Relaxed surfaces of SrAs3In2La (P3m1)

Miller indices refer to the conventional cell with roughly a = 4.3 Å, c = 12.7 Å. A slab's termination, or an adsorbate's site, needn't be the most stable one. Unless it was free, the lattice is the bulk crystal's, which may come from another functional.

A (11-20) slab with N added as an adsorbate (12 As, 8 In, 4 La, 1 N and 4 Sr atoms, net moment 1 μB), relaxed in RPBE with the first 14 atoms held:
29
Lattice="7.6115 0 0 0 12.8626 0 0 0 22.2317" pbc="T T F"
As 2.35 2.018 6.506
As 5.023 10.868 6.501
As 0.181 7.399 6.552
Sr 7.481 12.841 6.704
La 2.665 9.233 6.77
In 5.594 5.99 6.942
In 4.56 3.295 7
In 1.339 6.082 8.636
La 6.356 9.306 8.626
Sr 3.769 12.832 8.638
In 1.226 3.207 8.658
As 1.282 10.926 8.694
As 6.28 2.097 8.752
As 3.884 7.293 8.753
As 2.501 2.064 10.971
As 0.06 7.271 10.99
In 5.058 3.205 11.08
In 5.117 6.104 11.137
La 2.479 9.341 11.113
As 5.04 10.985 11.077
Sr 0.038 12.742 11.105
N 0.975 10.558 12.386
In 0.822 3.291 12.717
In 1.821 5.992 12.771
La 6.628 9.401 12.977
Sr 3.769 0.08 13.08
As 6.241 1.993 13.213
As 3.956 7.458 13.211
As 0.954 11.436 14.075

A (11-20) slab with N added as an adsorbate (12 As, 8 In, 4 La, 1 N and 4 Sr atoms, net moment 0.6 μB), relaxed in RPBE with the first 14 atoms held:
29
Lattice="7.6115 0 0 0 12.8626 0 0 0 22.2317" pbc="T T F"
As 2.35 2.018 6.506
As 5.023 10.868 6.501
As 0.181 7.399 6.552
Sr 7.481 12.841 6.704
La 2.665 9.233 6.77
In 5.594 5.99 6.942
In 4.56 3.295 7
In 1.339 6.082 8.636
La 6.356 9.306 8.626
Sr 3.769 12.832 8.638
In 1.226 3.207 8.658
As 1.282 10.926 8.694
As 6.28 2.097 8.752
As 3.884 7.293 8.753
As 5.029 10.942 10.83
As 0.056 7.302 10.937
As 2.484 2.076 10.967
In 5.024 3.224 11.055
In 5.134 6.107 11.091
La 2.487 9.251 11.098
Sr 7.52 12.775 11.365
N 5.658 11.373 12.588
In 0.799 3.347 12.671
In 1.774 6.029 12.731
La 6.431 9.39 13.083
Sr 3.815 12.849 13.142
As 3.962 7.401 13.173
As 6.168 2.228 13.277
As 1.439 10.8 13.333

A (11-20) slab with N added as an adsorbate (12 As, 8 In, 4 La, 1 N and 4 Sr atoms, net moment 1 μB), relaxed in RPBE with the first 14 atoms held:
29
Lattice="7.6115 0 0 0 12.8626 0 0 0 22.2317" pbc="T T F"
As 2.35 2.018 6.506
As 5.023 10.868 6.501
As 0.181 7.399 6.552
Sr 7.481 12.841 6.704
La 2.665 9.233 6.77
In 5.594 5.99 6.942
In 4.56 3.295 7
In 1.339 6.082 8.636
La 6.356 9.306 8.626
Sr 3.769 12.832 8.638
In 1.226 3.207 8.658
As 1.282 10.926 8.694
As 6.28 2.097 8.752
As 3.884 7.293 8.753
As 2.426 2.072 11.038
As 7.605 7.247 10.962
La 2.654 9.163 11.016
As 5.142 10.983 11.007
Sr 7.595 12.856 11.018
In 4.997 6.122 11.148
In 4.962 3.131 11.175
N 4.19 7.907 12.415
In 0.763 3.493 12.78
La 6.193 9.025 12.946
Sr 3.772 12.82 13.043
As 6.234 1.918 13.205
In 0.908 6.374 13.632
As 1.654 10.325 13.592
As 3.127 8.23 14.006

A (11-20) slab (12 As, 8 In, 4 La and 4 Sr atoms), relaxed in RPBE with the first 14 atoms held:
28
Lattice="7.6115 0 0 0 12.8626 0 0 0 22.2317" pbc="T T F"
As 2.35 2.018 6.506
As 5.023 10.868 6.501
As 0.181 7.399 6.552
Sr 7.481 12.841 6.704
La 2.665 9.233 6.77
In 5.594 5.99 6.942
In 4.56 3.295 7
In 1.339 6.082 8.636
La 6.356 9.306 8.626
Sr 3.769 12.832 8.638
In 1.226 3.207 8.658
As 1.282 10.926 8.694
As 6.28 2.097 8.752
As 3.884 7.293 8.753
As 2.474 2.096 10.981
As 0.079 7.293 10.979
As 5.086 10.927 11.04
In 5.03 3.206 11.075
In 5.148 6.081 11.096
La 2.55 9.304 11.105
Sr 7.576 12.827 11.09
In 0.754 3.292 12.731
In 1.787 5.987 12.789
La 6.472 9.229 12.962
Sr 3.674 12.838 13.034
As 6.157 2.011 13.22
As 3.987 7.395 13.18
As 1.216 10.866 13.232
